Relaxed structures from a DFT study of gaseous Bi(SH)3; name: tris(sulfanyl)bismuth

They can include metastable forms and fragments. An ion may have rearranged or come apart. Learned potentials proposed many of the starting structures.

The neutral form of Bi(SH)3 (1 Bi, 3 H and 3 S atoms, singlet), relaxed in ωB97X-D3(BJ):
7
pbc="F F F"
Bi 0 0.535 -1.024
S 1.304 0.741 1.083
H 1.41 2.076 1.003
S 0.095 -1.941 -0.922
H 1.426 -1.977 -1.083
S -2.29 0.633 -0.073
H -1.945 -0.067 1.016

The cation of Bi(SH)3 (1 Bi, 3 H and 3 S atoms, charge +1, doublet), relaxed in ωB97X-D3(BJ):
7
pbc="F F F"
Bi 0.626 0.396 -1.011
S 1.024 0.555 1.481
H 1.316 1.866 1.462
S 0.051 -1.954 -0.752
H 0.201 -2.207 -2.062
S -1.392 1.288 0.286
H -1.826 0.056 0.596

The anion of Bi(SH)3 (1 Bi, 3 H and 3 S atoms, charge -1, doublet), relaxed in ωB97X-D3(BJ):
7
pbc="F F F"
Bi -0.444 -0.123 -1.047
S 1.326 0.671 0.542
H 0.48 1.547 1.101
S 1.341 -2.05 -1.768
H 1.833 -2.209 -0.533
S -2.278 1.457 0.298
H -2.259 0.707 1.407
